Relaxed point defects in Li2SiMgTe4 (I-4)

Each is one defect in a periodic cell, named by the atoms that it adds and removes. Nearby atoms may have rearranged, and its site needn't be the most stable one. Unless it was free, the lattice is the bulk crystal's, which may come from another functional.

Li in place of one Te atom (Li13Mg6Si6Te23, charge +3), relaxed in r2SCAN+rVV10:
48
Lattice="-9.601 3.2003 -5.9212 -3.2003 9.601 5.9212 3.2003 9.601 -5.9212" pbc="T T T"
Li -6.332 9.47 -8.986
Mg -2.913 12.296 -8.159
Te -7.508 14.128 -7.656
Li -7.242 16.773 -7.488
Te -7.939 7.793 -7.203
Te -4.993 10.952 -7.101
Si -5.924 6.745 -6.339
Si -6.343 12.742 -5.915
Li -9.614 9.727 -5.75
Si 0.084 12.809 -5.763
Li -3.079 9.429 -5.646
Li -9.328 5.867 -5.325
Te -7.835 17.679 -4.706
Te -4.789 14.171 -4.555
Te 1.441 7.691 -4.411
Te -1.418 11.346 -4.413
Te -7.94 11.484 -4.442
Te -4.979 7.611 -4.294
Mg -6.157 16.102 -3.158
Li -3.024 6.202 -2.957
Mg -6.412 9.709 -3.045
Li -9.696 12.872 -2.974
Mg 0.011 9.512 -2.9
Li -3.113 12.827 -2.937
Te -8.045 14.575 -1.647
Te -4.543 11.037 -1.535
Te -1.659 14.568 -1.508
Te -1.751 8 -1.403
Te -8.044 8.265 -1.363
Te -4.564 17.556 -1.408
Te -1.601 1.778 -1.306
Te -4.538 4.714 -1.265
Te -11.022 11.239 -1.346
Li -0.92 18.309 -0.839
Li -0.045 12.54 -0.314
Li -6.326 12.72 -0.211
Si -3.181 9.557 -0.04
Si -9.536 9.742 0.036
Si -3.184 15.927 -0.032
Li -6.36 6.468 0.088
Te -1.637 11.032 1.292
Te -4.736 14.428 1.251
Te -8.126 11.3 1.436
Te -4.65 8.222 1.517
Te -1.503 4.547 1.612
Mg -3.18 12.747 2.749
Mg -3.038 6.476 2.918
Li -6.393 9.777 2.914

Li in place of one Te atom (Li13Mg6Si6Te23, charge -3), relaxed in r2SCAN+rVV10:
48
Lattice="-9.601 3.2003 -5.9212 -3.2003 9.601 5.9212 3.2003 9.601 -5.9212" pbc="T T T"
Li -6.384 12.648 -11.588
Li -6.356 9.539 -8.715
Li -6.242 15.824 -8.571
Te -4.953 11.539 -7.532
Te -7.789 7.738 -7.3
Te -7.938 14.223 -7.237
Li -3.042 9.887 -6.268
Li -9.533 9.483 -5.915
Si -6.416 12.698 -5.897
Li -3.188 15.898 -5.89
Li -9.595 15.977 -5.859
Si -6.354 19.226 -5.772
Li -9.17 5.983 -5.633
Si -6.259 6.272 -5.566
Te -4.61 8.202 -4.767
Te -1.411 11.373 -4.612
Te 1.498 7.722 -4.422
Te -7.865 11.198 -4.444
Te -4.904 14.138 -4.444
Te -7.874 17.681 -4.423
Mg -7.264 4.023 -3.747
Li -3.397 6.502 -3.058
Mg -6.225 9.469 -2.956
Mg -0.049 9.593 -3.032
Li -3.176 12.607 -2.975
Li -9.507 12.696 -2.868
Mg -6.375 15.887 -2.883
Te -5.281 4.955 -1.975
Te -4.5 17.442 -1.521
Te -1.471 1.538 -1.353
Te -1.719 7.998 -1.425
Te -1.717 14.418 -1.443
Te -11.055 11.109 -1.266
Te -8.061 14.397 -1.344
Te -8.032 8.12 -1.25
Te -4.654 11.041 -1.242
Si -3.157 3.408 -0.247
Si -3.131 9.482 0.041
Si -3.179 15.916 0.005
Li -6.518 12.682 0.209
Te -1.606 10.934 1.445
Te -4.58 8.007 1.49
Te -4.719 14.502 1.455
Te -1.4 4.542 1.616
Te -8.421 11.215 1.747
Li -6.284 9.696 2.889
Mg -3.14 12.724 2.917
Mg -2.989 6.285 3.03

Li in place of one Te atom (Li13Mg6Si6Te23, charge +2, atomic moments summing to 0.5 μB), relaxed in r2SCAN+rVV10:
48
Lattice="-9.601 3.2003 -5.9212 -3.2003 9.601 5.9212 3.2003 9.601 -5.9212" pbc="T T T"
Li -6.421 9.409 -9.007
Mg -2.885 12.227 -8.112
Te -7.577 14.109 -7.606
Li -7.241 16.744 -7.45
Te -7.994 7.899 -7.214
Te -5.041 10.93 -7.148
Si -5.613 7.229 -6.661
Si -6.349 12.718 -5.913
Si 0.089 12.77 -5.767
Li -9.579 9.732 -5.715
Li -3.261 9.244 -5.621
Li -9.195 6.043 -5.529
Te -4.732 14.163 -4.65
Te -7.805 17.647 -4.673
Te 1.424 7.713 -4.46
Te -1.463 11.276 -4.493
Te -7.895 11.476 -4.384
Te -5.141 7.499 -4.228
Mg -6.209 15.922 -3.136
Li -3.037 6.32 -2.986
Mg -6.301 9.707 -3.042
Li -3.12 12.788 -2.968
Mg -0.024 9.497 -2.914
Li -9.651 12.869 -2.937
Te -8.104 14.602 -1.599
Te -1.672 14.521 -1.489
Te -8.041 8.268 -1.412
Te -4.571 11.105 -1.431
Te -10.99 11.168 -1.374
Te -4.631 17.498 -1.449
Te -1.586 1.78 -1.338
Te -4.485 4.673 -1.319
Te -1.75 8.028 -1.332
Li -0.713 18.449 -0.696
Li -0.046 12.517 -0.217
Li -6.418 12.818 -0.166
Si -3.21 15.931 -0.061
Li -6.339 6.471 -0.036
Si -3.197 9.587 0.012
Si -9.513 9.695 0.05
Te -4.753 14.469 1.272
Te -1.663 11.023 1.395
Te -4.673 8.184 1.505
Te -8.114 11.251 1.46
Te -1.522 4.491 1.641
Mg -3.148 12.855 2.789
Mg -3.072 6.435 2.924
Li -6.394 9.715 2.957

Li in place of one Te atom (Li13Mg6Si6Te23, charge -2, atomic moments summing to 0.3 μB), relaxed in r2SCAN+rVV10:
48
Lattice="-9.601 3.2003 -5.9212 -3.2003 9.601 5.9212 3.2003 9.601 -5.9212" pbc="T T T"
Li -6.451 12.514 -11.588
Li -6.326 9.521 -8.714
Li -6.274 15.945 -8.463
Te -4.958 11.58 -7.602
Te -7.797 7.729 -7.316
Te -7.952 14.239 -7.284
Li -3.099 9.849 -6.304
Li -9.537 9.493 -5.903
Si -6.422 12.735 -5.941
Li -9.594 15.985 -5.867
Li -3.193 15.929 -5.826
Si -6.338 19.255 -5.776
Si -6.328 6.215 -5.65
Li -9.201 6.058 -5.629
Te -4.71 8.082 -4.814
Te -1.473 11.334 -4.622
Te -7.833 11.212 -4.487
Te -4.915 14.143 -4.463
Te -7.857 17.707 -4.439
Te 1.448 7.662 -4.349
Mg -7 3.967 -3.663
Li -3.376 6.512 -3.072
Mg -6.219 9.473 -2.981
Mg -0.102 9.585 -3.025
Li -3.176 12.628 -2.976
Li -9.498 12.7 -2.919
Mg -6.363 15.915 -2.907
Te -5.207 4.993 -1.869
Te -4.503 17.436 -1.494
Te -1.738 7.987 -1.414
Te -8.081 14.418 -1.389
Te -1.719 14.422 -1.435
Te -1.431 1.518 -1.276
Te -4.635 11.027 -1.28
Te -11.028 11.141 -1.265
Te -7.994 8.158 -1.225
Si -3.182 3.36 -0.213
Si -3.137 9.483 0.043
Si -3.192 15.893 0.015
Li -6.495 12.702 0.134
Te -1.606 10.94 1.431
Te -4.582 8.031 1.513
Te -4.734 14.488 1.459
Te -1.422 4.54 1.618
Te -8.355 11.239 1.724
Li -6.254 9.698 2.949
Mg -3.157 12.689 2.914
Mg -2.996 6.306 3.048

Mg in place of one Te atom (Li12Mg7Si6Te23, charge +2), relaxed in r2SCAN+rVV10:
48
Lattice="-9.601 3.2003 -5.9212 -3.2003 9.601 5.9212 3.2003 9.601 -5.9212" pbc="T T T"
Li -6.296 9.565 -9.037
Mg -2.824 12.354 -8.215
Te -7.427 14.135 -7.763
Te -7.808 8.033 -7.392
Li -7.26 16.779 -7.384
Te -4.903 11.026 -7.17
Si -6.289 12.752 -5.955
Si -6.646 6.316 -5.853
Li -9.513 9.659 -5.946
Si 0.134 12.78 -5.756
Li -3.209 9.275 -5.695
Mg -9.08 5.659 -5.087
Te -7.838 17.683 -4.688
Te 1.444 7.748 -4.492
Te -1.432 11.334 -4.467
Te -7.908 11.461 -4.545
Te -4.863 14.267 -4.541
Te -5.068 7.634 -4.342
Li -3.077 6.369 -3.051
Mg -6.328 9.719 -3.09
Li -9.566 12.844 -2.956
Li -3.146 12.849 -2.998
Mg -6.408 15.995 -2.956
Mg 0.014 9.532 -2.935
Te -4.566 11.108 -1.474
Te -1.645 14.565 -1.534
Te -4.572 17.52 -1.468
Te -1.743 8.07 -1.395
Te -8.056 8.298 -1.443
Te -8.27 14.596 -1.436
Te -4.399 4.714 -1.301
Te -11.006 11.245 -1.325
Te -1.42 1.77 -1.207
Li -0.978 18.19 -1.001
Li -0.109 12.559 -0.232
Li -6.449 12.836 -0.246
Si -3.198 15.927 -0.051
Li -6.381 6.469 0.003
Si -3.173 9.618 -0.014
Si -9.522 9.715 0.037
Te -4.747 14.449 1.25
Te -1.661 11.035 1.414
Te -8.06 11.235 1.436
Te -4.606 8.156 1.493
Te -1.397 4.506 1.602
Mg -3.08 12.944 2.848
Mg -2.954 6.453 2.924
Li -6.332 9.714 2.906

Mg in place of one Te atom (Li12Mg7Si6Te23, charge -2), relaxed in r2SCAN+rVV10:
48
Lattice="-9.601 3.2003 -5.9212 -3.2003 9.601 5.9212 3.2003 9.601 -5.9212" pbc="T T T"
Li -6.48 12.485 -11.564
Li -6.369 9.441 -8.648
Li -6.381 15.997 -8.409
Te -5.009 11.581 -7.647
Te -8.009 14.237 -7.28
Te -7.838 7.638 -7.165
Li -3.076 9.929 -6.369
Si -6.444 12.744 -5.971
Li -9.56 9.526 -5.87
Li -9.61 16.009 -5.884
Li -3.179 15.959 -5.925
Si -6.375 19.3 -5.803
Si -6.108 6.19 -5.569
Mg -9.148 5.793 -5.374
Te -4.592 8.185 -4.819
Te -1.465 11.378 -4.667
Te -4.888 14.165 -4.556
Te -7.831 11.233 -4.483
Te -7.866 17.722 -4.464
Te 1.429 7.626 -4.324
Mg -7.222 4.119 -3.659
Li -3.365 6.538 -3.068
Mg -0.118 9.598 -3.068
Mg -6.199 9.495 -3.005
Li -3.187 12.656 -3.029
Mg -6.312 15.933 -2.987
Li -9.491 12.739 -2.923
Te -5.212 4.97 -1.946
Te -7.985 14.433 -1.451
Te -1.743 14.429 -1.451
Te -4.502 17.445 -1.506
Te -1.737 8.02 -1.41
Te -1.477 1.49 -1.332
Te -8.026 8.211 -1.267
Te -4.634 11.07 -1.305
Te -11.067 11.174 -1.308
Si -3.194 3.405 -0.266
Si -3.145 9.529 0.023
Si -3.212 15.891 0.011
Li -6.499 12.71 0.122
Te -1.612 10.97 1.426
Te -4.631 8.09 1.468
Te -4.746 14.488 1.466
Te -1.48 4.597 1.641
Te -8.446 11.32 1.686
Li -6.361 9.748 2.868
Mg -3.161 12.699 2.923
Mg -3.086 6.372 3.038

Mg in place of one Te atom (Li12Mg7Si6Te23, charge +3, atomic moments summing to 0.5 μB), loosely relaxed in r2SCAN+rVV10:
48
Lattice="-9.601 3.2003 -5.9212 -3.2003 9.601 5.9212 3.2003 9.601 -5.9212" pbc="T T T"
Li -6.161 9.64 -9.126
Mg -2.85 12.309 -8.267
Te -7.508 14.129 -7.668
Te -7.892 8.033 -7.497
Li -7.294 16.772 -7.441
Te -4.925 11.024 -7.157
Si -6.391 6.466 -6.122
Si -6.328 12.744 -5.926
Si 0.117 12.805 -5.752
Li -3.11 9.368 -5.677
Mg -9.116 6.367 -5.561
Te -7.794 17.639 -4.673
Te -7.938 11.421 -4.535
Te -4.826 14.186 -4.528
Te -5.074 7.629 -4.389
Te -1.396 11.345 -4.446
Te 1.329 7.615 -4.344
Li -3.114 6.272 -3.092
Mg -6.409 9.688 -3.063
Li -9.666 12.773 -3.011
Li -3.12 12.803 -2.956
Mg -6.267 16.001 -3.013
Mg -0.009 9.544 -2.877
Te -8.243 14.552 -1.604
Te -1.854 8.053 -1.507
Te -4.624 11.077 -1.527
Te -1.631 14.48 -1.462
Te -8.049 8.201 -1.428
Te -4.566 17.513 -1.428
Te -4.437 4.671 -1.341
Te -10.945 11.212 -1.256
Te -1.415 1.748 -1.171
Li -6.497 12.752 -0.275
Li -0.042 12.45 -0.154
Si -3.284 9.54 -0.075
Si -3.208 15.875 -0.074
Li -6.395 6.359 -0.036
Li -0.045 6.605 -0.049
Si -9.449 9.654 0.07
Li -0.273 18.688 0.06
Te -4.817 14.409 1.183
Te -4.72 8.093 1.397
Te -1.742 10.924 1.356
Te -7.976 11.152 1.471
Te -1.515 4.64 1.618
Mg -3.19 12.82 2.691
Li -6.231 9.627 2.992
Mg -3.133 6.588 3.061

Mg in place of one Te atom (Li12Mg7Si6Te23, charge +1, atomic moments summing to 0.5 μB), loosely relaxed in r2SCAN+rVV10:
48
Lattice="-9.601 3.2003 -5.9212 -3.2003 9.601 5.9212 3.2003 9.601 -5.9212" pbc="T T T"
Li -6.343 9.518 -9.058
Mg -3.062 12.623 -8.49
Te -7.684 14.135 -7.589
Li -7.082 16.705 -7.525
Te -7.83 7.961 -7.404
Te -4.996 11.163 -7.34
Li -3.205 9.46 -5.943
Li -9.584 9.618 -5.934
Si -6.406 12.717 -5.93
Si -6.541 6.298 -5.79
Si 0 12.84 -5.827
Li -3.135 15.979 -5.664
Mg -9.132 6.107 -5.501
Te -7.813 17.662 -4.684
Te 1.434 7.743 -4.508
Te -4.926 7.804 -4.533
Te -7.913 11.304 -4.508
Te -1.552 11.278 -4.542
Te -4.945 14.163 -4.475
Li -3.215 6.365 -3.033
Mg -0.074 9.53 -3.012
Mg -6.286 9.632 -3.012
Li -9.5 12.834 -2.987
Li -3.172 12.75 -2.983
Mg -6.427 15.958 -2.95
Te -1.691 14.532 -1.549
Te -4.583 17.479 -1.504
Te -4.682 4.825 -1.358
Te -1.767 8.022 -1.429
Te -4.586 11.087 -1.382
Te -8.217 14.545 -1.393
Te -1.445 1.759 -1.302
Te -7.889 8.17 -1.269
Te -10.837 11.164 -1.331
Li -0.547 18.453 -0.694
Li -0.052 12.595 -0.264
Li -6.435 12.807 -0.108
Si -3.214 15.919 -0.067
Si -3.13 9.578 0.003
Si -9.405 9.647 0.094
Te -4.74 14.482 1.322
Te -1.573 11.017 1.367
Te -4.53 8.161 1.564
Te -8.014 11.162 1.57
Te -1.411 4.573 1.667
Mg -3.088 12.835 2.778
Mg -2.946 6.443 3.024
Li -6.251 9.657 3.035

Mg in place of one Te atom (Li12Mg7Si6Te23, charge -1, atomic moments summing to 0.5 μB), relaxed in r2SCAN+rVV10:
48
Lattice="-9.601 3.2003 -5.9212 -3.2003 9.601 5.9212 3.2003 9.601 -5.9212" pbc="T T T"
Li -6.376 9.459 -8.644
Li -6.543 16.064 -8.432
Te -5.008 11.622 -7.688
Te -8.068 14.271 -7.262
Te -7.759 7.59 -7.087
Li -3.157 9.835 -6.44
Si -6.44 12.793 -6.011
Li -9.529 9.541 -5.914
Li -9.647 16.001 -5.784
Li 3.051 9.264 -5.721
Si -6.007 6.119 -5.572
Mg -9.112 5.788 -5.321
Te -4.552 8.116 -4.736
Te -1.611 11.295 -4.655
Te -4.859 14.216 -4.636
Te -7.795 11.257 -4.532
Te -7.858 17.743 -4.449
Te 1.423 7.641 -4.317
Mg -7.089 4.086 -3.65
Li -3.24 6.519 -3.001
Mg -6.19 9.539 -3.028
Mg -0.127 9.597 -3.047
Li -3.239 12.722 -2.997
Mg -6.272 15.945 -3.023
Li -9.448 12.73 -2.937
Mg 0.068 15.997 -2.883
Te -4.882 4.736 -1.797
Te -7.908 14.408 -1.478
Te -4.486 17.451 -1.516
Te -1.72 8.059 -1.355
Te -8.088 8.233 -1.37
Te -1.722 14.42 -1.421
Te -1.61 1.639 -1.32
Te -4.64 11.082 -1.295
Te -11.055 11.182 -1.339
Si -3.337 3.281 -0.145
Li -6.353 6.373 -0.128
Si -3.202 15.902 0.005
Si -3.166 9.55 0.055
Si -9.59 9.701 0.103
Li -6.455 12.7 0.13
Te -4.685 8.092 1.449
Te -1.634 4.611 1.485
Te -1.663 10.96 1.518
Te -4.73 14.508 1.46
Te -8.421 11.313 1.65
Li -6.365 9.743 2.861
Mg -3.153 12.781 2.957

Si in place of one Te atom (Li12Mg6Si7Te23, charge -2), loosely relaxed in r2SCAN+rVV10:
48
Lattice="-9.601 3.2003 -5.9212 -3.2003 9.601 5.9212 3.2003 9.601 -5.9212" pbc="T T T"
Li -6.651 15.769 -9.097
Li -6.42 9.575 -8.91
Te -4.995 11.37 -7.459
Te -7.77 7.908 -7.312
Te -7.97 14.266 -7.275
Li -3.085 9.731 -6.177
Li -9.53 9.534 -5.878
Si -6.415 12.781 -5.946
Li -9.643 15.978 -5.775
Si -6.416 6.383 -5.684
Li -9.258 3.629 -5.509
Te -4.661 8.014 -4.714
Te -4.898 14.262 -4.565
Te 1.495 7.869 -4.502
Te -7.84 11.326 -4.451
Te -1.508 11.36 -4.522
Te -7.873 17.738 -4.485
Si -7.671 5.402 -4.077
Mg -6.533 3.297 -3.248
Mg -6.33 9.409 -3.055
Li -3.285 6.451 -3
Mg -0.069 9.562 -2.964
Li -3.243 12.781 -2.961
Li -9.598 12.755 -2.891
Mg -6.445 15.93 -2.941
Mg -0.049 16.101 -2.89
Te -8.298 7.902 -1.775
Te -4.644 4.549 -1.601
Te -4.557 17.433 -1.516
Te -1.768 8.053 -1.378
Te -4.706 11.036 -1.418
Te -8.171 14.491 -1.357
Te -1.739 14.463 -1.38
Te -1.612 1.672 -1.27
Te -11.125 11.184 -1.274
Li -6.525 6.238 -0.427
Si -9.538 9.535 -0.086
Si -3.181 3.236 -0.015
Si -3.251 9.55 0.01
Li -6.458 12.776 0.049
Si -3.189 15.985 0.024
Te -4.814 8.049 1.303
Te -1.771 4.726 1.473
Te -8.104 10.984 1.477
Te -1.783 10.978 1.496
Te -4.696 14.554 1.46
Li -6.266 9.639 2.982
Mg -3.17 12.845 3.064

Si in place of one Te atom (Li12Mg6Si7Te23, charge -1, atomic moments summing to 0.3 μB), relaxed in r2SCAN+rVV10:
48
Lattice="-9.601 3.2003 -5.9212 -3.2003 9.601 5.9212 3.2003 9.601 -5.9212" pbc="T T T"
Li -6.263 12.928 -11.471
Li -6.517 15.935 -9.032
Li -6.386 9.584 -8.911
Te -7.76 7.889 -7.372
Te -4.955 11.345 -7.442
Te -7.893 14.3 -7.343
Li -3.177 9.646 -6.056
Si -6.393 12.794 -5.979
Li -9.534 9.532 -5.947
Si -6.432 6.346 -5.797
Li -9.636 15.951 -5.846
Te -4.802 7.905 -4.579
Te -4.873 14.255 -4.581
Te 1.463 7.83 -4.456
Te -7.859 11.342 -4.523
Te -1.529 11.357 -4.52
Te -7.88 17.727 -4.504
Si -7.765 5.255 -4.298
Mg -6.509 3.271 -3.241
Li -3.231 6.426 -2.969
Mg -6.361 9.54 -3.012
Mg -0.058 9.598 -2.951
Li -3.229 12.802 -2.966
Mg -6.396 15.942 -2.973
Li -9.565 12.764 -2.93
Mg -0.032 16.076 -2.898
Te -4.634 4.578 -1.565
Te -8.265 8.075 -1.591
Te -4.599 17.459 -1.466
Te -1.766 8.081 -1.386
Te -4.667 11.08 -1.411
Te -8.147 14.502 -1.415
Te -1.747 14.481 -1.389
Te -1.643 1.688 -1.273
Te -11.072 11.164 -1.305
Li -6.426 6.346 -0.244
Si -3.21 3.215 -0.005
Si -9.579 9.566 -0.018
Si -3.236 9.571 0.017
Li -6.456 12.788 0.008
Si -3.21 15.976 0.021
Te -1.775 4.713 1.434
Te -4.78 8.095 1.364
Te -4.718 14.537 1.443
Te -8.084 10.966 1.457
Te -1.758 10.987 1.494
Li -6.293 9.623 3.029
Mg -3.188 12.828 3.028

Si in place of one Li atom (Li11Mg6Si7Te24, charge +3), relaxed in r2SCAN+rVV10:
48
Lattice="-9.601 3.2003 -5.9212 -3.2003 9.601 5.9212 3.2003 9.601 -5.9212" pbc="T T T"
Li -6.386 9.609 -8.828
Mg -3.018 12.74 -8.764
Te -7.782 14.431 -7.419
Te -7.927 7.961 -7.333
Te -4.904 11.347 -7.339
Li -9.501 9.758 -5.954
Si -6.456 6.571 -5.896
Li -3.188 9.571 -5.883
Si 0.094 12.587 -5.949
Si -6.217 12.912 -5.913
Si -6.581 19.158 -5.862
Te -7.908 11.605 -4.593
Te 1.516 7.748 -4.497
Te -1.485 11.361 -4.473
Te -4.853 14.397 -4.467
Te -7.999 17.664 -4.466
Te -7.965 5.014 -4.365
Te -4.952 7.884 -4.409
Mg 0 9.527 -3.09
Mg -6.448 9.767 -3.114
Li -3.109 6.442 -3.007
Li -3.28 12.77 -2.978
Li -9.655 12.878 -2.951
Li -3.191 19.097 -3.003
Si -9.588 6.421 -2.946
Mg -0.075 16.017 -2.877
Mg -6.483 15.984 -2.816
Te -8.22 8.054 -1.487
Te -1.839 14.472 -1.481
Te -1.65 1.564 -1.45
Te -4.391 4.657 -1.394
Te -1.711 8.126 -1.437
Te -11.055 11.094 -1.438
Te -4.708 11.077 -1.425
Te -4.668 17.509 -1.395
Te -8.32 14.508 -1.271
Li -6.246 6.276 -0.045
Si -3.207 9.595 -0.045
Li -6.422 12.794 0.004
Li -0.164 12.893 -0.007
Si -3.238 15.969 -0.015
Li -0.064 19.066 0.033
Te -4.674 8.089 1.344
Te -8.126 10.931 1.362
Te -1.716 11.039 1.376
Te -4.735 14.531 1.392
Te -1.569 4.575 1.477
Mg -3.21 12.798 2.903

Mg in place of one Li atom (Li23Mg13Si12Te48, charge +1), relaxed in r2SCAN+rVV10:
96
Lattice="-9.601 -9.601 -5.9212 9.601 -9.601 -5.9212 6.4007 -6.4007 11.8424" pbc="T T T"
Te 1.733 -17.501 -10.456
Mg 0.002 -16.003 -8.878
Te 1.501 -14.273 -7.301
Si 0.039 -19.22 -5.888
Li 3.256 -16.031 -5.876
Si -0.035 -12.788 -5.887
Si 6.406 -12.813 -5.932
Li -3.201 -9.591 -5.915
Te 4.905 -20.639 -4.5
Te 1.512 -17.752 -4.482
Te -1.511 -14.256 -4.486
Te 4.912 -14.235 -4.49
Te -4.893 -11.365 -4.508
Te 1.496 -11.37 -4.492
Te 7.91 -11.377 -4.504
Te -1.493 -7.845 -4.501
Te 4.902 -7.838 -4.492
Li 3.214 -19.21 -2.958
Mg 6.415 -15.997 -2.96
Li 3.205 -12.805 -2.954
Li 9.605 -12.813 -2.961
Mg -0.004 -9.596 -2.952
Mg 6.373 -9.647 -2.998
Li -3.183 -6.408 -2.963
Li 3.187 -6.401 -2.963
Mg 0.001 -16.001 -2.928
Li -3.205 -12.796 -2.947
Mg -6.35 -9.631 -2.917
Te 1.768 -20.905 -1.42
Te 4.635 -17.488 -1.439
Te -4.637 -14.505 -1.423
Te 1.762 -14.491 -1.416
Te 8.163 -14.494 -1.419
Te -1.754 -11.101 -1.419
Te 4.641 -11.107 -1.414
Te 11.043 -11.105 -1.426
Te -4.62 -8.094 -1.414
Te 1.763 -8.103 -1.426
Te 8.104 -8.132 -1.377
Te -1.751 -4.708 -1.427
Te 4.627 -4.707 -1.421
Li 6.421 -19.144 -0.044
Si 3.203 -15.994 0.001
Si 9.608 -15.991 -0.004
Li -6.388 -12.81 0.008
Li -0.001 -12.8 0.005
Li 6.399 -12.806 0.007
Si -3.183 -9.602 0.011
Si 3.193 -9.602 0.003
Li 0.004 -6.406 0
Li 6.336 -6.375 0.045
Si 3.189 -3.201 0.006
Te 4.673 -20.907 1.381
Te 1.699 -17.441 1.417
Te 8.095 -17.427 1.416
Te -1.692 -14.569 1.419
Te 4.699 -14.565 1.432
Te 11.103 -14.557 1.427
Te 1.696 -11.044 1.423
Te 8.106 -11.033 1.429
Te -1.69 -8.162 1.432
Te 4.69 -8.172 1.436
Te 1.701 -4.647 1.426
Mg 9.631 -19.157 2.919
Li 12.803 -16.011 2.945
Mg -3.192 -12.806 2.931
Mg 3.161 -19.172 2.999
Li 0 -16.005 2.957
Li 6.405 -15.992 2.961
Mg 3.204 -12.794 2.957
Mg 9.602 -12.809 2.962
Li 0.013 -9.595 2.961
Li 6.398 -9.599 2.969
Mg 3.202 -6.401 2.97
Te -1.437 -17.709 4.486
Te 4.966 -17.7 4.494
Te 11.367 -17.696 4.502
Te 1.433 -14.296 4.499
Te 7.845 -14.299 4.496
Te 14.26 -14.314 4.485
Te -1.454 -11.291 4.491
Te 4.96 -11.303 4.496
Te 1.444 -7.9 4.506
Te 7.84 -7.905 4.502
Li 9.591 -16.005 5.914
Si 0.016 -12.763 5.896
Si 6.401 -12.801 5.918
Si 12.79 -12.841 5.889
Li 3.21 -9.598 5.915
Li 9.595 -9.603 5.927
Si 6.401 -6.403 5.923
Te 7.902 -11.367 7.338
Te 4.907 -7.847 7.343
Te 1.506 -11.368 7.355
Mg 6.404 -9.61 8.872
Li 6.377 -6.455 11.805

One interstitial Li atom (Li25Mg12Si12Te48, charge +1), relaxed in r2SCAN+rVV10:
97
Lattice="-9.601 -9.601 -5.9212 9.601 -9.601 -5.9212 6.4007 -6.4007 11.8424" pbc="T T T"
Te 1.705 -17.439 -10.395
Li -0.004 -15.994 -8.877
Te -1.421 -17.691 -7.331
Te 1.431 -14.307 -7.336
Si 0.001 -19.195 -5.89
Li -3.185 -16.008 -5.902
Li 3.173 -16.02 -5.925
Si -6.336 -12.814 -5.906
Si -0.005 -12.805 -5.911
Si 6.32 -12.798 -5.913
Li 3.171 -9.6 -5.912
Te 4.897 -20.642 -4.487
Te 1.496 -17.757 -4.469
Te 4.874 -14.266 -4.492
Te -1.503 -14.244 -4.488
Te 1.499 -11.37 -4.489
Te -4.89 -11.342 -4.489
Te 4.893 -7.853 -4.503
Te -1.487 -7.846 -4.486
Te 7.838 -11.361 -4.448
Li 3.198 -19.205 -2.951
Li -3.185 -12.796 -2.956
Mg 0 -9.617 -2.957
Li -3.195 -6.419 -2.973
Li 3.204 -6.419 -2.954
Mg -0.003 -15.989 -2.946
Mg 6.378 -16.023 -2.933
Li 3.184 -12.805 -2.945
Mg -6.391 -9.577 -2.936
Mg 6.357 -9.534 -2.874
Li 9.603 -12.796 -2.819
Te 1.753 -20.906 -1.425
Te 4.62 -17.509 -1.404
Te -4.647 -14.481 -1.426
Te 1.751 -14.5 -1.403
Te 8.132 -14.519 -1.402
Te -1.759 -11.099 -1.41
Te 4.639 -11.117 -1.406
Te 11.064 -11.078 -1.394
Te -4.627 -8.087 -1.409
Te 1.769 -8.12 -1.425
Te -1.75 -4.671 -1.425
Te 4.658 -4.712 -1.427
Li 6.371 -25.51 0.029
Li 0.005 -19.195 -0.021
Li 6.387 -19.209 0.005
Si -3.198 -15.981 -0.009
Si 3.184 -16.005 0.02
Si 9.588 -16.009 0.02
Li -0.007 -12.803 0.016
Li 6.389 -12.809 0.035
Li 12.8 -12.803 0.029
Si -3.203 -9.606 0.013
Si 3.193 -9.618 0.019
Li 0.013 -6.512 0.027
Li -0.007 -3.222 0.045
Te 4.694 -20.971 1.429
Te 1.684 -17.456 1.44
Te 8.084 -17.451 1.429
Te -1.712 -14.563 1.44
Te 4.687 -14.573 1.442
Te 11.086 -14.564 1.432
Te 1.693 -11.047 1.443
Te 8.099 -11.042 1.434
Te 4.703 -8.165 1.42
Te -1.716 -8.168 1.454
Te 1.752 -4.652 1.481
Mg 3.219 -19.193 2.955
Mg 9.571 -19.221 2.952
Li -0.014 -15.998 2.962
Li 6.387 -16.017 2.962
Li 12.786 -15.99 2.967
Mg -3.201 -12.794 2.968
Mg 3.187 -12.817 2.968
Mg 9.594 -12.801 2.967
Li -0.013 -9.619 2.971
Li 6.394 -9.608 2.969
Mg 3.24 -6.48 3.043
Te 4.956 -17.704 4.509
Te 11.332 -17.698 4.486
Te 1.427 -14.313 4.509
Te 7.835 -14.316 4.481
Te 14.23 -14.294 4.492
Te -1.448 -11.308 4.515
Te 4.952 -11.315 4.495
Te 1.413 -7.916 4.508
Te 7.828 -7.893 4.496
Li 3.215 -15.989 5.918
Si -0.001 -12.804 5.93
Si 6.394 -12.823 5.902
Si 12.792 -12.796 5.924
Li 3.181 -9.619 5.906
Te 7.928 -11.395 7.315
Te 4.861 -7.81 7.311
Te 1.499 -11.365 7.357
Mg 6.394 -9.604 8.702
Te 8.133 -8.144 10.425
